Relaxed structures from a DFT study of a regular Hf atom (as a self-trapping site) near the interface of amorphous HfO2 on amorphous SiO2

They can include metastable forms and reference structures, such as a clean host or a free molecule. Learned potentials proposed many of the starting structures, and made any amorphous part.

A periodic cell (Hf80O300Si70, charge -2), relaxed in HSE06:
450
Lattice="11 11 0 -11 11 0 0 0 24.3671" pbc="T T T"
O -3.979 14.666 0.072
O 7.034 14.668 0.058
Hf -2.96 7.351 0.172
Hf -7.741 10.762 0.21
Hf 3.367 10.783 0.222
Si -3.009 13.358 0.187
Si 8.01 13.367 0.175
Hf -2.965 18.331 0.157
O 0.742 19.682 0.432
O 1.205 3.273 0.559
O 0.809 8.774 0.601
O 1.236 14.25 0.571
Hf -6.681 7.627 0.879
Hf 4.328 7.598 0.933
O -4.002 12.242 0.894
O 7.063 12.241 0.908
O -1.688 13.801 1.048
O -1.678 2.802 1.065
Hf -0.403 15.616 1.146
Hf -0.4 4.649 1.161
O -4.766 8.019 1.243
O 6.252 8.007 1.207
O -9.444 11.267 1.26
O 1.696 11.265 1.251
Hf -0.215 21.281 1.262
O -2.27 5.753 1.408
Hf -0.145 10.462 1.435
O -1.956 19.703 1.39
O -2.015 8.66 1.482
Hf -3.717 10.065 1.523
Hf 7.285 10.095 1.481
O -2.269 16.807 1.466
O -7.611 9.282 1.835
O -7.081 11.892 1.844
O 3.536 9.312 1.877
O 4.001 11.918 1.884
O 9.073 11.138 1.964
O -2.002 11.159 1.964
Hf -8.812 13.119 2.091
Hf 2.213 13.083 2.113
O 0.618 5.924 2.316
O 0.661 16.843 2.296
O 3.442 17.719 2.443
O 3.43 6.701 2.488
O -6.813 14.363 2.484
O 4.15 14.399 2.53
Hf -5.342 12.942 2.579
Hf 5.646 12.97 2.717
O -5.22 10.758 2.836
O 0.156 12.309 2.803
O 5.879 10.823 2.935
O -3.612 13.98 2.918
O 0.222 20.078 2.927
O 0.225 1.541 2.988
O 0.211 9.147 3.032
O 7.398 13.99 2.959
Hf -1.729 1.885 3.099
Hf -1.722 12.892 3.127
O -1.168 4.144 3.22
Hf -3.096 4.948 3.151
O -1.174 15.114 3.195
Hf -3.104 15.936 3.213
Hf 1.657 18.606 3.242
Hf 1.633 7.632 3.274
O 7.568 9.139 3.283
O 1.604 3.564 3.399
O -3.401 9.286 3.411
O 1.474 14.397 3.448
Hf -1.648 19.262 3.427
O -5.011 5.539 3.526
Hf -1.65 8.347 3.523
Hf -7.312 10.464 3.472
Hf 3.761 10.471 3.522
O -5.031 16.45 3.623
Hf 3.977 5.038 3.695
Hf 4.036 16.113 3.665
O 2.52 11.985 3.939
O -8.404 12.074 3.961
O -2.71 6.707 4.175
O 8.225 11.586 4.348
Hf 0.403 15.958 4.345
O -2.659 17.654 4.273
Hf 0.389 5.025 4.356
O -8.228 8.781 4.441
O -2.72 11.628 4.399
O -0.059 18.101 4.427
O -0.072 7.128 4.5
O 2.804 8.776 4.45
O -5.496 12.582 4.52
O 2.197 6.003 4.611
O 5.318 12.732 4.623
O 2.218 16.981 4.57
Hf 6.725 10.071 4.863
Hf -4.388 10.326 4.851
Hf 1.103 2.024 5.003
Hf 1.183 12.974 5.115
O -0.896 13.383 5.138
O -1.017 2.374 5.176
O 4.747 10.169 5.21
O -6.412 10.32 5.243
O -7.15 14.797 5.297
O 3.935 14.951 5.314
O -1.72 20.059 5.309
O -3.368 4.491 5.354
O 6.157 8.142 5.429
O -4.873 8.345 5.387
O -3.294 15.416 5.397
Hf -4.388 6.4 5.515
O -1.628 9.05 5.455
O 4.551 17.373 5.538
O 4.497 6.232 5.573
O -10.721 11.192 5.646
Hf -4.434 17.197 5.676
O 1.269 3.901 5.825
O 1.345 14.917 5.836
O 0.348 11.186 5.859
O -0.833 5.318 6.046
O -0.791 16.309 6.02
Hf 4.142 8.376 6.142
Hf 9.218 11.376 6.091
Hf -6.848 8.452 6.173
Hf -1.754 11.272 6.163
Hf -6.606 12.981 6.154
Hf -1.108 18.311 6.257
Hf -1.052 7.319 6.403
Hf 4.492 13.285 6.379
Hf -1.983 3.678 6.534
Hf 2.804 5.126 6.625
O -8.633 12.607 6.628
Hf -1.858 14.614 6.584
Hf 2.806 16.207 6.598
O -3.695 10.72 6.674
O 7.353 10.662 6.687
O 2.496 12.709 6.674
O -2.981 6.806 6.995
O -2.924 17.778 7.032
O -2.51 12.835 7.137
O 8.39 12.871 7.138
O 0.496 19.14 7.132
O 0.615 8.051 7.201
Hf -10.115 10.186 7.23
O 2.858 9.807 7.293
O -5.224 13.83 7.3
O -8.194 9.728 7.371
Hf 0.888 10.078 7.43
O 3.251 7.016 7.491
O 4.974 11.619 7.49
O 3.21 18.065 7.459
O -6.14 11.581 7.572
O 5.982 13.955 7.59
O 9.86 10.37 7.763
O -5.887 8.762 7.917
O 5.143 8.767 7.872
O -1.149 10.316 7.883
O 3.492 14.753 7.925
O 0.042 3.064 8.044
O 3.413 3.712 7.97
O 1.283 5.527 8.009
O 0.052 14.078 7.979
O 1.266 16.618 7.956
O -5.143 16.763 8.066
O -5.202 5.804 8.188
Hf 6.819 12.041 8.237
Hf -4.209 12.159 8.264
Hf 1.882 2.313 8.538
O -2.197 4.292 8.45
O -2.13 15.299 8.484
Hf 1.865 13.309 8.599
O -10.076 11.501 8.729
Hf 1.703 18.481 8.784
Hf -3.24 6.066 8.916
Hf 1.81 7.343 8.933
Hf 4.102 10.408 8.911
O 0.93 11.511 8.872
Hf -3.183 17.076 8.948
Hf -6.922 10.401 8.998
Hf -5.644 14.85 9.041
O -1.219 6.597 9.065
Hf -0.179 4.669 9.203
Hf -0.096 15.678 9.227
O -1.188 17.567 9.211
Hf 4.904 7.395 9.297
Hf 5.16 15.048 9.257
Hf -6.107 7.399 9.37
O 3.433 12.329 9.494
O 3.259 8.645 9.61
O 0.536 8.905 9.615
O -4.892 10.479 9.581
O 6.158 10.485 9.562
O -2.541 12.081 9.629
O 8.495 12.152 9.636
O -7.679 12.308 9.572
O 0.451 19.981 9.617
O -7.8 8.547 9.682
Hf 10.151 10.843 9.749
O -4.055 7.632 9.811
O 6.945 7.645 9.762
Hf -0.894 10.941 9.853
O 3.448 6.135 9.976
O 6.065 13.233 10.014
O 3.766 16.83 9.979
O -5.108 13.113 10.108
O 1.53 14.69 10.092
O -4.066 4.655 10.21
Hf -3.006 14.039 10.245
O -4.126 15.733 10.233
O 1.397 3.565 10.304
O 0.912 6.193 10.49
O 1.069 17.308 10.47
O 9.084 9.297 10.643
Hf 8.014 13.93 10.581
O -1.89 9.327 10.662
Hf -0.611 7.684 10.814
O -1.142 14.833 10.829
O -1.139 3.756 10.875
Hf -3.923 9.401 10.927
O -6.961 14.772 10.904
Hf -0.568 18.696 10.872
Hf 7.077 9.376 10.96
O 4.092 14.671 11.009
O -0.16 0.953 11.185
O 5.157 8.342 11.273
O -5.864 8.417 11.299
O 3.979 10.617 11.255
O -7.055 10.693 11.335
O -0.347 12.121 11.32
Hf 2.594 5.084 11.431
Hf 4.219 12.693 11.433
Hf -6.756 12.805 11.402
Hf 2.561 15.974 11.397
O -2.068 6.632 11.796
Hf 0.278 2.681 11.907
O -2.013 17.66 11.885
Si 4.205 9.317 12.173
Si -6.794 9.385 12.228
O -3.647 10.89 12.16
O 7.359 10.87 12.187
O -8.611 12.992 12.403
O 2.517 12.977 12.38
O -2.826 13.352 12.376
O 7.948 13.412 12.441
Hf -0.734 13.638 12.444
O 0.35 7.833 12.509
O 0.368 18.904 12.577
O -3.75 8.209 12.921
O 2.921 8.709 12.943
O 5.51 12.604 12.915
O -5.394 12.763 12.862
O 0.977 4.413 13.018
O 3.491 5.915 13.018
O 7.26 8.192 12.981
O -8.05 8.752 13.03
Si -3.886 12.23 12.988
Si 7.056 12.192 13.047
O 0.792 15.198 12.973
O 3.368 16.834 13.058
Si -2.63 7.039 13.226
Si -2.593 18.06 13.305
O 5.206 9.721 13.422
O -5.777 9.784 13.46
O 0.316 1.994 13.811
Si 1.865 12.494 13.769
O -9.169 10.863 13.938
O 2.079 10.916 13.899
Si -9.183 12.451 13.852
O 0.304 12.803 13.92
O -3.324 5.851 14.072
Si 0.042 7.629 14.062
Si -4.824 8.662 14.102
Si 6.178 8.672 14.148
O -3.246 16.831 14.13
Si 0.061 18.61 14.112
O -1.567 7.773 14.21
O -5.664 7.311 14.328
Si 2.281 9.399 14.281
O -1.383 15.047 14.304
O -1.542 18.795 14.303
O -1.359 4.241 14.416
Si 4.319 6.064 14.374
Si -8.733 9.396 14.362
Si 4.288 17.042 14.354
Si 0.242 4.634 14.478
O 5.385 7.31 14.464
O -3.46 11.932 14.534
Si 0.237 15.553 14.463
O 7.488 11.922 14.586
O -5.932 15.636 14.614
O 5.043 15.622 14.62
O 0.394 17.13 14.643
O 0.434 6.218 14.72
O 0.901 8.762 14.815
O 2.73 13.221 14.923
O -8.2 13.035 14.975
O 0.985 19.619 14.952
Si -2.658 4.86 15.172
O -3.911 9.363 15.245
Si -2.62 15.75 15.151
O 7.088 9.391 15.284
O 3.319 9.285 15.511
O -7.678 9.448 15.584
O 3.453 6.294 15.746
Si -3.349 10.842 15.704
Si 7.75 10.841 15.726
O -3.8 3.852 15.76
O -3.797 14.824 15.768
O 3.538 17.355 15.782
O 0.74 3.945 15.861
O 0.671 14.917 15.876
Si -5.415 14.934 15.975
Si 5.578 14.894 15.967
O 9.319 10.901 16.178
O -1.838 10.894 16.312
O 4.922 13.434 16.265
O -6.035 13.474 16.28
O -2.097 5.718 16.427
Si -7.565 12.995 16.447
Si 3.36 13.004 16.377
O -1.853 16.431 16.389
O 0.386 1.451 16.84
O 3.054 11.511 16.886
O 0.265 12.451 16.876
Si 3.379 9.949 16.971
O -4.289 11.253 16.95
Si 0.945 2.973 17.125
Si -7.639 9.963 17.104
O 7.017 11.248 17.1
O -7.757 11.556 17.126
Si 0.878 13.946 17.148
Si 4.141 6.195 17.209
O -5.955 15.838 17.225
O 5.035 15.766 17.239
Si 4.334 17.232 17.193
O 2.543 2.966 17.385
O -5.386 7.214 17.352
Si 10.083 11.651 17.404
O 2.476 13.908 17.405
O 5.206 7.368 17.528
O 4.864 9.899 17.498
Si -1.018 11.665 17.482
O -6.222 9.648 17.753
Si -2.026 5.775 18.027
O -8.672 9.147 18.038
O 2.461 9.093 17.983
Si -2.116 16.715 17.951
Si -4.841 10.335 18.137
O -3.478 17.502 18.088
O -1.778 1.784 18.206
Si 6.216 10.355 18.152
O -1.892 12.817 18.247
O 3.014 6.45 18.344
O 3.3 17.634 18.365
O 0.224 3.443 18.502
O -0.672 6.503 18.514
O -3.899 9.067 18.483
O 10.432 10.555 18.55
O 0.135 14.469 18.499
O -0.907 17.596 18.509
O -2.223 4.301 18.634
Si 6.401 7.486 18.603
Si -4.462 7.553 18.633
O 6.984 8.991 18.574
O -0.608 10.614 18.642
O -3.208 6.603 18.672
O -2.313 15.344 18.765
Si -1.27 3.085 19.032
Si 2.631 7.882 19.046
Si -1.343 14.106 19.073
Si 2.607 18.924 19.074
O -5.019 11.243 19.44
O 5.966 11.236 19.464
O 1.218 18.445 19.654
O 1.25 7.686 19.796
Si -0.277 7.239 19.896
Si -0.335 18.209 19.877
O -5.208 7.278 20.033
O 5.955 7.053 20.101
Si -1.104 10.199 20.131
Si 9.93 10.218 20.055
O 3.726 8.342 20.161
O -1.121 8.589 20.206
O -1.045 19.619 20.24
O -7.485 8.446 20.325
O 8.437 10.757 20.332
O -2.588 10.748 20.431
O -1.351 2.889 20.648
Si 7.031 11.482 20.636
Si -4.005 11.472 20.659
O -1.373 13.86 20.681
O -3.834 13.058 20.803
O 7.206 13.067 20.781
O -0.478 6.193 21.12
Si 4.761 7.517 21.098
Si -6.349 7.598 21.119
O 10.912 10.956 21.109
O -0.565 17.148 21.082
O -0.116 10.876 21.222
Si -2.659 2.854 21.612
Si -2.688 13.826 21.634
O 3.942 6.261 21.694
O 3.925 17.261 21.667
O -3.223 4.316 21.98
O -4.705 10.898 21.98
O 6.385 10.907 21.982
O -3.236 15.294 21.997
O 5.425 8.466 22.247
O -5.621 8.45 22.304
O 1.01 18.511 22.519
O 0.961 1.889 22.583
Si -10.588 11.349 22.587
O 0.999 12.872 22.598
Si -0.349 17.566 22.64
Si -0.323 6.607 22.685
O 1.027 7.553 22.662
Si 0.437 11.336 22.665
O -5.824 15.209 22.687
O 5.195 15.229 22.667
O 2.579 4.115 22.771
O 2.596 15.111 22.775
Si 3.86 5.14 22.88
O -9.293 10.291 22.893
Si 3.87 16.146 22.858
Si -4.891 9.71 23.025
Si 6.169 9.702 22.999
O 1.744 10.296 22.963
O -2.487 13.025 23.039
O 8.553 13.064 23.025
Si -4.317 4.624 23.149
O -1.597 18.417 23.137
O -1.588 7.449 23.161
Si -4.334 15.609 23.156
Si 1.575 19.676 23.45
Si 1.954 2.804 23.503
Si 1.996 13.791 23.513
O -4.221 6.147 23.58
Si 1.595 8.716 23.592
O -4.232 17.137 23.565
O -0.187 5.36 23.709
O -0.194 16.34 23.689
O -7.85 8.618 23.808
O -3.521 9.337 23.805
O 7.529 9.317 23.782
O 10.412 11.008 23.771
O 3.193 8.633 23.88
O -0.528 11.056 23.894
O 3.146 12.782 24.039
O -7.925 12.775 24.05
O 3.923 16.949 24.248
O 3.91 5.932 24.274
O -5.799 10.261 24.255
O 5.31 10.281 24.256
